Relaxed structures from a DFT study of MoF6 (Pnma)

They can include metastable forms and reference structures, such as a clean host or a free molecule. Learned potentials proposed many of the starting structures, and made any amorphous part.

A crystal (MoF6), relaxed in rev-vdW-DF2:
{"group": "Pnma", "cell": {"a": 9.533, "b": 8.7, "c": 5.048}, "sites": [["F", "4c", 0.0131, 0.25, 0.2925], ["F", "4c", 0.2416, 0.25, 0.8817], ["F", "8d", 0.0172, 0.1005, 0.7397], ["F", "8d", 0.2378, 0.1003, 0.4346], ["Mo", "4c", 0.1276, 0.25, 0.5865]]}

A crystal (MoF6), relaxed in rev-vdW-DF2:
{"group": "Im-3m", "cell": {"a": 6.466}, "sites": [["F", "12e", 0, 0, 0.2848], ["Mo", "2a", 0, 0, 0]]}
